Relaxed structures from a DFT study of Al(acac)Cl2 adsorbed on Al/Rh-terminated RhAl(110)

They can include metastable forms and reference structures, such as a clean host or a free molecule. Learned potentials proposed many of the starting structures, and made any amorphous part.

A slab (57 Al, 5 C, 2 Cl, 7 H, 2 O and 56 Rh atoms), relaxed in rev-vdW-DF2 with the first 56 atoms held:
129
Lattice="14.6469 0 0 -4.8823 12.0831 0 0 0 25" pbc="T T F"
Al 3.662 0 6
Al 10.985 0 6
Rh 1.221 0.863 6
Rh 8.544 0.863 6
Al 6.103 1.726 6
Al 13.426 1.726 6
Rh 3.662 2.589 6
Rh 10.985 2.589 6
Al 1.221 3.452 6
Al 8.544 3.452 6
Rh -1.221 4.315 6
Rh 6.103 4.315 6
Al 3.662 5.178 6
Al 10.985 5.178 6
Rh 1.221 6.042 6
Rh 8.544 6.042 6
Al -1.221 6.905 6
Al 6.103 6.905 6
Rh 3.662 7.768 6
Rh 10.985 7.768 6
Al 1.221 8.631 6
Al 8.544 8.631 6
Rh -1.221 9.494 6
Rh 6.103 9.494 6
Al -3.662 10.357 6
Al 3.662 10.357 6
Rh 1.221 11.22 6
Rh 8.544 11.22 6
Al 0 0 8.114
Al 7.323 0 8.114
Rh 4.882 0.863 8.114
Rh 12.206 0.863 8.114
Al 2.441 1.726 8.114
Al 9.765 1.726 8.114
Rh 0 2.589 8.114
Rh 7.323 2.589 8.114
Al 4.882 3.452 8.114
Al 12.206 3.452 8.114
Rh 2.441 4.315 8.114
Rh 9.765 4.315 8.114
Al 0 5.178 8.114
Al 7.323 5.178 8.114
Rh -2.441 6.042 8.114
Rh 4.882 6.042 8.114
Al 2.441 6.905 8.114
Al 9.765 6.905 8.114
Rh 0 7.768 8.114
Rh 7.323 7.768 8.114
Al -2.441 8.631 8.114
Al 4.882 8.631 8.114
Rh 2.441 9.494 8.114
Rh 9.765 9.494 8.114
Al 0 10.357 8.114
Al 7.323 10.357 8.114
Rh -2.441 11.22 8.114
Rh 4.882 11.22 8.114
Al 3.655 0.004 10.237
Rh 1.218 0.865 10.183
Rh 8.546 0.858 10.171
Al 6.093 1.735 10.227
Al 13.433 1.723 10.238
Rh 3.66 2.595 10.183
Rh 10.998 2.579 10.169
Al 8.547 3.448 10.223
Al 1.23 3.455 10.239
Rh -1.21 4.312 10.178
Rh 6.08 4.337 10.185
Al 10.998 5.167 10.228
Rh 1.229 6.037 10.18
Rh 8.538 6.05 10.168
Al -1.214 6.901 10.232
Rh 3.674 7.761 10.203
Rh 10.993 7.763 10.176
Al 1.205 8.626 10.214
Al 8.552 8.634 10.242
Rh -1.225 9.494 10.177
Al -3.662 10.362 10.232
Al 3.655 10.363 10.239
Rh 1.202 11.233 10.161
Rh 8.535 11.209 10.201
Al 3.673 5.186 10.267
Al 6.112 6.912 10.271
Rh 6.11 9.48 10.285
Al 6.104 12.072 10.254
Rh 4.867 0.874 12.243
Rh 12.227 0.861 12.244
Rh 0.017 2.597 12.245
Rh 7.321 2.571 12.226
Rh 9.797 4.292 12.229
Rh -2.416 6.029 12.238
Rh -0.004 7.76 12.24
Rh 2.344 9.51 12.193
Rh 9.788 9.492 12.227
Rh -2.448 11.221 12.242
Al 7.265 0.012 12.348
Rh 2.461 4.32 12.258
Rh 4.841 11.266 12.287
Al 0.003 0.005 12.417
Al 2.441 1.722 12.425
Al 9.766 1.763 12.355
Al 12.231 3.448 12.421
Al 4.896 3.465 12.431
Al 7.39 5.085 12.35
Al 0.015 5.181 12.427
Rh 5.01 6.1 12.382
Al 9.846 6.845 12.359
Al 2.429 6.886 12.379
Rh 7.489 7.646 12.386
Al -2.42 8.624 12.408
Al 4.736 8.677 12.413
Al -0.045 10.367 12.428
Al 7.304 10.339 12.583
C 5.284 7.076 14.337
O 4.683 8.428 14.304
C 6.758 7.211 14.447
C 7.6 8.376 14.427
O 7.044 9.721 14.439
H 9.609 9.096 14.807
H 7.24 6.33 14.886
Cl 4.495 11.592 14.876
H 9.353 7.374 15.222
C 8.886 8.37 15.218
H 3.551 6.158 15.258
Al 5.461 9.719 15.298
C 4.631 6.252 15.433
H 5.06 5.24 15.454
H 8.667 8.664 16.26
H 4.794 6.726 16.417
Cl 5.66 9.275 17.348

A slab (57 Al, 5 C, 2 Cl, 7 H, 2 O and 56 Rh atoms), relaxed in rev-vdW-DF2 with the first 56 atoms held:
129
Lattice="14.6469 0 0 -4.8823 12.0831 0 0 0 25" pbc="T T F"
Al 3.662 0 6
Al 10.985 0 6
Rh 1.221 0.863 6
Rh 8.544 0.863 6
Al 6.103 1.726 6
Al 13.426 1.726 6
Rh 3.662 2.589 6
Rh 10.985 2.589 6
Al 1.221 3.452 6
Al 8.544 3.452 6
Rh -1.221 4.315 6
Rh 6.103 4.315 6
Al 3.662 5.178 6
Al 10.985 5.178 6
Rh 1.221 6.042 6
Rh 8.544 6.042 6
Al -1.221 6.905 6
Al 6.103 6.905 6
Rh 3.662 7.768 6
Rh 10.985 7.768 6
Al 1.221 8.631 6
Al 8.544 8.631 6
Rh -1.221 9.494 6
Rh 6.103 9.494 6
Al -3.662 10.357 6
Al 3.662 10.357 6
Rh 1.221 11.22 6
Rh 8.544 11.22 6
Al 0 0 8.114
Al 7.323 0 8.114
Rh 4.882 0.863 8.114
Rh 12.206 0.863 8.114
Al 2.441 1.726 8.114
Al 9.765 1.726 8.114
Rh 0 2.589 8.114
Rh 7.323 2.589 8.114
Al 4.882 3.452 8.114
Al 12.206 3.452 8.114
Rh 2.441 4.315 8.114
Rh 9.765 4.315 8.114
Al 0 5.178 8.114
Al 7.323 5.178 8.114
Rh -2.441 6.042 8.114
Rh 4.882 6.042 8.114
Al 2.441 6.905 8.114
Al 9.765 6.905 8.114
Rh 0 7.768 8.114
Rh 7.323 7.768 8.114
Al -2.441 8.631 8.114
Al 4.882 8.631 8.114
Rh 2.441 9.494 8.114
Rh 9.765 9.494 8.114
Al 0 10.357 8.114
Al 7.323 10.357 8.114
Rh -2.441 11.22 8.114
Rh 4.882 11.22 8.114
Al 10.99 0 10.234
Rh 1.217 0.868 10.179
Rh 8.539 0.879 10.186
Al 13.431 1.733 10.238
Rh 3.66 2.605 10.207
Rh 10.987 2.595 10.18
Rh -1.218 4.315 10.183
Rh 6.089 4.319 10.232
Al 10.991 5.183 10.24
Rh 1.229 6.015 10.176
Rh 8.542 6.042 10.183
Al -1.219 6.903 10.234
Rh 3.671 7.754 10.177
Rh 10.983 7.766 10.182
Al 1.211 8.633 10.229
Al 8.548 8.634 10.236
Rh -1.227 9.493 10.177
Rh 6.108 9.491 10.178
Al -3.664 10.356 10.238
Al 3.664 10.357 10.228
Rh 1.225 11.214 10.161
Rh 8.545 11.226 10.18
Al -1.229 12.075 10.223
Al 6.103 1.725 10.251
Al 1.221 3.45 10.255
Al 8.54 3.456 10.252
Al 3.668 5.181 10.276
Al 6.103 6.908 10.258
Rh 4.87 0.795 12.206
Rh 12.217 0.871 12.241
Rh 9.778 4.331 12.242
Rh -2.43 6.049 12.245
Rh -0.014 7.768 12.236
Rh 7.336 7.784 12.246
Rh 2.44 9.498 12.23
Rh 9.763 9.498 12.243
Rh -2.451 11.214 12.241
Rh 4.886 11.224 12.233
Rh 0.005 2.596 12.255
Rh 7.33 2.588 12.311
Al 2.395 6.966 12.33
Al 2.423 1.72 12.376
Al 9.801 1.715 12.368
Al 12.215 3.467 12.414
Rh 2.482 4.389 12.36
Al 0.01 5.184 12.428
Al 7.32 5.206 12.369
Rh 4.848 6.07 12.378
Al 9.782 6.918 12.427
Al -2.45 8.635 12.434
Al 4.872 8.65 12.372
Al -0.009 10.326 12.425
Al 7.328 10.373 12.415
Al 2.445 12.048 12.359
Al -4.875 12.08 12.424
Al 4.874 3.365 12.477
O 4.469 3.349 14.341
C 3.369 4.348 14.347
C 3.958 5.718 14.484
H 3.202 6.488 14.687
Cl 7.462 2.293 14.864
C 5.228 6.052 15.029
H 6.524 7.761 15.22
H 4.777 8.176 15.166
H 1.943 2.989 15.264
C 2.36 3.992 15.427
H 1.531 4.712 15.414
O 6.138 5.169 15.418
C 5.514 7.442 15.519
Al 5.767 3.444 15.588
H 2.833 4.021 16.426
H 5.491 7.415 16.623
Cl 5.229 2.855 17.535

A slab (57 Al, 5 C, 2 Cl, 7 H, 2 O and 56 Rh atoms), relaxed in rev-vdW-DF2 with the first 56 atoms held:
129
Lattice="14.6469 0 0 -4.8823 12.0831 0 0 0 25" pbc="T T F"
Al 3.662 0 6
Al 10.985 0 6
Rh 1.221 0.863 6
Rh 8.544 0.863 6
Al 6.103 1.726 6
Al 13.426 1.726 6
Rh 3.662 2.589 6
Rh 10.985 2.589 6
Al 1.221 3.452 6
Al 8.544 3.452 6
Rh -1.221 4.315 6
Rh 6.103 4.315 6
Al 3.662 5.178 6
Al 10.985 5.178 6
Rh 1.221 6.042 6
Rh 8.544 6.042 6
Al -1.221 6.905 6
Al 6.103 6.905 6
Rh 3.662 7.768 6
Rh 10.985 7.768 6
Al 1.221 8.631 6
Al 8.544 8.631 6
Rh -1.221 9.494 6
Rh 6.103 9.494 6
Al -3.662 10.357 6
Al 3.662 10.357 6
Rh 1.221 11.22 6
Rh 8.544 11.22 6
Al 0 0 8.114
Al 7.323 0 8.114
Rh 4.882 0.863 8.114
Rh 12.206 0.863 8.114
Al 2.441 1.726 8.114
Al 9.765 1.726 8.114
Rh 0 2.589 8.114
Rh 7.323 2.589 8.114
Al 4.882 3.452 8.114
Al 12.206 3.452 8.114
Rh 2.441 4.315 8.114
Rh 9.765 4.315 8.114
Al 0 5.178 8.114
Al 7.323 5.178 8.114
Rh -2.441 6.042 8.114
Rh 4.882 6.042 8.114
Al 2.441 6.905 8.114
Al 9.765 6.905 8.114
Rh 0 7.768 8.114
Rh 7.323 7.768 8.114
Al -2.441 8.631 8.114
Al 4.882 8.631 8.114
Rh 2.441 9.494 8.114
Rh 9.765 9.494 8.114
Al 0 10.357 8.114
Al 7.323 10.357 8.114
Rh -2.441 11.22 8.114
Rh 4.882 11.22 8.114
Rh 1.225 0.863 10.177
Al 6.095 1.722 10.241
Al 13.442 1.731 10.214
Rh 3.653 2.594 10.176
Rh 10.972 2.596 10.204
Al 1.214 3.456 10.233
Rh -1.229 4.32 10.18
Rh 6.109 4.307 10.168
Al 3.649 5.19 10.228
Rh 1.21 6.044 10.178
Rh 8.566 6.02 10.185
Al -1.23 6.902 10.239
Al 6.1 6.909 10.223
Rh 3.649 7.778 10.169
Rh 10.987 7.762 10.183
Al 1.213 8.634 10.238
Al 8.554 8.622 10.227
Rh -1.218 9.492 10.183
Rh 6.101 9.498 10.171
Al -3.655 10.353 10.237
Rh 1.23 11.231 10.201
Rh 8.562 11.207 10.161
Al -1.221 12.078 10.232
Al 6.109 12.077 10.239
Rh 8.537 0.877 10.285
Al 8.534 3.445 10.272
Al 10.974 5.171 10.267
Al 3.66 10.367 10.254
Rh 12.302 0.847 12.193
Rh 4.859 0.865 12.226
Rh 0.004 2.597 12.24
Rh 2.415 4.328 12.238
Rh 4.85 6.065 12.229
Rh -0.017 7.76 12.245
Rh 7.325 7.786 12.226
Rh 2.42 9.496 12.244
Rh 9.78 9.483 12.243
Rh -2.434 11.219 12.242
Rh 12.185 6.037 12.258
Al 7.382 10.345 12.348
Rh 4.924 11.174 12.287
Al 2.42 1.733 12.408
Al 9.911 1.68 12.413
Rh 7.157 2.71 12.388
Al 4.801 3.512 12.358
Al 12.218 3.47 12.38
Rh 9.636 4.257 12.382
Al -0.016 5.176 12.427
Al 7.256 5.272 12.351
Al 2.415 6.909 12.421
Al 9.751 6.892 12.43
Al -2.441 8.635 12.425
Al 4.88 8.594 12.355
Al -0.003 10.352 12.417
Al -4.838 12.073 12.428
Al 7.344 0.016 12.583
O 9.963 1.93 14.304
C 9.36 3.281 14.337
O 7.603 0.634 14.439
C 7.045 1.978 14.427
C 7.886 3.144 14.447
H 5.036 1.257 14.808
H 7.403 4.024 14.889
Cl 5.27 10.849 14.876
C 5.761 1.982 15.219
H 5.293 2.978 15.226
Al 9.186 0.639 15.299
H 11.09 4.203 15.258
C 10.011 4.106 15.434
H 9.579 5.116 15.457
H 5.98 1.685 16.26
H 9.85 3.629 16.417
Cl 8.986 1.083 17.348

A slab (57 Al, 5 C, 2 Cl, 7 H, 2 O and 56 Rh atoms), relaxed in rev-vdW-DF2 with the first 56 atoms held:
129
Lattice="14.6469 0 0 -4.8823 12.0831 0 0 0 25" pbc="T T F"
Al 3.662 0 6
Al 10.985 0 6
Rh 1.221 0.863 6
Rh 8.544 0.863 6
Al 6.103 1.726 6
Al 13.426 1.726 6
Rh 3.662 2.589 6
Rh 10.985 2.589 6
Al 1.221 3.452 6
Al 8.544 3.452 6
Rh -1.221 4.315 6
Rh 6.103 4.315 6
Al 3.662 5.178 6
Al 10.985 5.178 6
Rh 1.221 6.042 6
Rh 8.544 6.042 6
Al -1.221 6.905 6
Al 6.103 6.905 6
Rh 3.662 7.768 6
Rh 10.985 7.768 6
Al 1.221 8.631 6
Al 8.544 8.631 6
Rh -1.221 9.494 6
Rh 6.103 9.494 6
Al -3.662 10.357 6
Al 3.662 10.357 6
Rh 1.221 11.22 6
Rh 8.544 11.22 6
Al 0 0 8.114
Al 7.323 0 8.114
Rh 4.882 0.863 8.114
Rh 12.206 0.863 8.114
Al 2.441 1.726 8.114
Al 9.765 1.726 8.114
Rh 0 2.589 8.114
Rh 7.323 2.589 8.114
Al 4.882 3.452 8.114
Al 12.206 3.452 8.114
Rh 2.441 4.315 8.114
Rh 9.765 4.315 8.114
Al 0 5.178 8.114
Al 7.323 5.178 8.114
Rh -2.441 6.042 8.114
Rh 4.882 6.042 8.114
Al 2.441 6.905 8.114
Al 9.765 6.905 8.114
Rh 0 7.768 8.114
Rh 7.323 7.768 8.114
Al -2.441 8.631 8.114
Al 4.882 8.631 8.114
Rh 2.441 9.494 8.114
Rh 9.765 9.494 8.114
Al 0 10.357 8.114
Al 7.323 10.357 8.114
Rh -2.441 11.22 8.114
Rh 4.882 11.22 8.114
Al 10.985 0 10.235
Rh 1.22 0.866 10.186
Rh 8.55 0.855 10.172
Al 13.416 1.722 10.227
Rh 3.662 2.594 10.234
Rh 10.985 2.591 10.179
Al 1.224 3.456 10.246
Al 8.555 3.454 10.225
Rh -1.219 4.313 10.178
Rh 6.087 4.325 10.211
Al 10.988 5.18 10.234
Rh 1.225 6.034 10.179
Rh 8.544 6.044 10.177
Al -1.224 6.907 10.236
Al 6.105 6.906 10.248
Rh 3.673 7.752 10.185
Rh 10.984 7.766 10.181
Al 1.218 8.638 10.232
Al 8.548 8.633 10.234
Rh -1.222 9.493 10.18
Rh 6.105 9.495 10.174
Al -3.665 10.349 10.232
Al 3.658 10.358 10.231
Rh 1.2 11.241 10.181
Rh 8.544 11.219 10.176
Al -1.221 12.08 10.249
Al 6.104 1.726 10.256
Al 3.658 5.174 10.276
Rh 12.199 0.857 12.239
Rh -0.034 2.578 12.23
Rh 7.392 2.579 12.214
Rh 9.779 4.323 12.241
Rh 12.204 6.041 12.241
Rh -0.009 7.776 12.239
Rh 7.34 7.788 12.235
Rh 2.444 9.494 12.228
Rh 9.765 9.485 12.245
Rh -2.458 11.193 12.235
Rh 4.887 11.222 12.243
Rh 4.914 0.835 12.34
Rh 2.395 4.347 12.297
Rh 4.891 6.055 12.313
Al 2.423 1.681 12.374
Al 9.79 1.722 12.429
Al 12.19 3.455 12.412
Al -0.031 5.203 12.386
Al 7.367 5.187 12.364
Al 2.408 6.939 12.37
Al 9.775 6.907 12.431
Al -2.447 8.616 12.431
Al 4.881 8.669 12.369
Al 0.007 10.347 12.412
Al 7.329 10.366 12.424
Al 2.459 12.067 12.39
Al 9.744 12.054 12.384
Al 4.957 3.442 12.452
C 4.56 1.67 14.342
O 4.964 3.11 14.318
H 0.052 2.683 14.599
C 3.116 1.563 14.709
O 2.444 3.894 14.694
C 2.178 2.557 14.889
Cl 4.79 6.244 14.873
H 2.798 0.552 14.981
H 6.508 1.089 15.1
C 0.785 2.289 15.343
C 5.449 0.961 15.358
Al 4.064 4.264 15.367
H 0.341 11.969 15.387
H 0.591 1.22 15.491
H 0.595 2.836 16.281
H 5.277 1.384 16.365
Cl 4.162 3.926 17.446

A slab (56 Al and 56 Rh atoms), relaxed in rev-vdW-DF2 with the first 56 atoms held:
112
Lattice="14.6469 0 0 -4.8823 12.0831 0 0 0 20" pbc="T T F"
Al 3.662 0 6
Al 10.985 0 6
Rh 1.221 0.863 6
Rh 8.544 0.863 6
Al 6.103 1.726 6
Al 13.426 1.726 6
Rh 3.662 2.589 6
Rh 10.985 2.589 6
Al 1.221 3.452 6
Al 8.544 3.452 6
Rh -1.221 4.315 6
Rh 6.103 4.315 6
Al 3.662 5.178 6
Al 10.985 5.178 6
Rh 1.221 6.042 6
Rh 8.544 6.042 6
Al -1.221 6.905 6
Al 6.103 6.905 6
Rh 3.662 7.768 6
Rh 10.985 7.768 6
Al 1.221 8.631 6
Al 8.544 8.631 6
Rh -1.221 9.494 6
Rh 6.103 9.494 6
Al -3.662 10.357 6
Al 3.662 10.357 6
Rh 1.221 11.22 6
Rh 8.544 11.22 6
Al 0 0 8.114
Al 7.323 0 8.114
Rh 4.882 0.863 8.114
Rh 12.206 0.863 8.114
Al 2.441 1.726 8.114
Al 9.765 1.726 8.114
Rh 0 2.589 8.114
Rh 7.323 2.589 8.114
Al 4.882 3.452 8.114
Al 12.206 3.452 8.114
Rh 2.441 4.315 8.114
Rh 9.765 4.315 8.114
Al 0 5.178 8.114
Al 7.323 5.178 8.114
Rh -2.441 6.042 8.114
Rh 4.882 6.042 8.114
Al 2.441 6.905 8.114
Al 9.765 6.905 8.114
Rh 0 7.768 8.114
Rh 7.323 7.768 8.114
Al -2.441 8.631 8.114
Al 4.882 8.631 8.114
Rh 2.441 9.494 8.114
Rh 9.765 9.494 8.114
Al 0 10.357 8.114
Al 7.323 10.357 8.114
Rh -2.441 11.22 8.114
Rh 4.882 11.22 8.114
Al 3.662 0 10.24
Al 10.985 0 10.24
Rh 1.22 0.863 10.181
Rh 8.544 0.863 10.181
Al 6.103 1.726 10.24
Al 13.426 1.726 10.24
Rh 3.662 2.589 10.181
Rh 10.985 2.589 10.181
Al 1.22 3.452 10.24
Al 8.544 3.452 10.24
Rh -1.221 4.316 10.181
Rh 6.103 4.315 10.181
Al 3.662 5.178 10.24
Al 10.985 5.178 10.24
Rh 1.221 6.042 10.181
Rh 8.544 6.042 10.181
Al -1.221 6.905 10.24
Al 6.103 6.905 10.24
Rh 3.662 7.768 10.181
Rh 10.985 7.768 10.181
Al 1.221 8.631 10.24
Al 8.544 8.631 10.24
Rh -1.221 9.494 10.181
Rh 6.103 9.494 10.181
Al -3.662 10.357 10.24
Al 3.661 10.357 10.24
Rh 1.221 11.22 10.181
Rh 8.544 11.22 10.182
Rh 4.882 0.863 12.244
Rh 12.205 0.863 12.244
Rh 0 2.589 12.244
Rh 7.323 2.589 12.244
Rh 2.441 4.315 12.243
Rh 9.764 4.315 12.244
Rh -2.441 6.042 12.244
Rh 4.882 6.041 12.244
Rh 0 7.768 12.244
Rh 7.323 7.768 12.244
Rh 2.441 9.493 12.244
Rh 9.764 9.494 12.244
Rh -2.441 11.22 12.244
Rh 4.882 11.22 12.244
Al 0 0 12.419
Al 7.323 0 12.419
Al 2.441 1.726 12.419
Al 9.764 1.726 12.419
Al 4.882 3.452 12.419
Al 12.206 3.452 12.419
Al 0 5.178 12.419
Al 7.323 5.178 12.419
Al 2.441 6.905 12.419
Al 9.764 6.904 12.419
Al -2.441 8.631 12.419
Al 4.882 8.631 12.419
Al 0 10.357 12.419
Al 7.323 10.357 12.419
